Relaxed crystal structures

HoPtSn (P-62m), relaxed in PBE:
{"group": "P-62m", "cell": {"a": 7.51, "c": 4.01}, "sites": [["Ho", "3g", 0.5947, 0, 0.5], ["Sn", "3f", 0.2594, 0, 0], ["Pt", "2c", "1/3", "2/3", 0], ["Pt", "1b", 0, 0, 0.5]]}

NdPtSn (P-62m), relaxed in PBE:
{"group": "P-62m", "cell": {"a": 7.652, "c": 4.147}, "sites": [["Nd", "3g", 0.5907, 0, 0.5], ["Sn", "3f", 0.2534, 0, 0], ["Pt", "2c", "1/3", "2/3", 0], ["Pt", "1b", 0, 0, 0.5]]}

Lu2Pt2Sn (P42/mnm), relaxed in PBE:
{"group": "P4_2/mnm", "cell": {"a": 7.738, "c": 7.114}, "sites": [["Lu", "4f", 0.3393, 0.3393, 0], ["Lu", "4g", 0.1746, 0.8254, 0], ["Pt", "8j", 0.1304, 0.1304, 0.236], ["Sn", "4d", 0, 0.5, 0.25]]}

Y2Pt2Sn (P4/mbm), no spin, relaxed in PBE:
{"group": "P4/mbm", "cell": {"a": 7.791, "c": 3.674}, "sites": [["Y", "4h", 0.1703, 0.6703, 0.5], ["Pt", "4g", 0.371, 0.871, 0], ["Sn", "2a", 0, 0, 0]]}
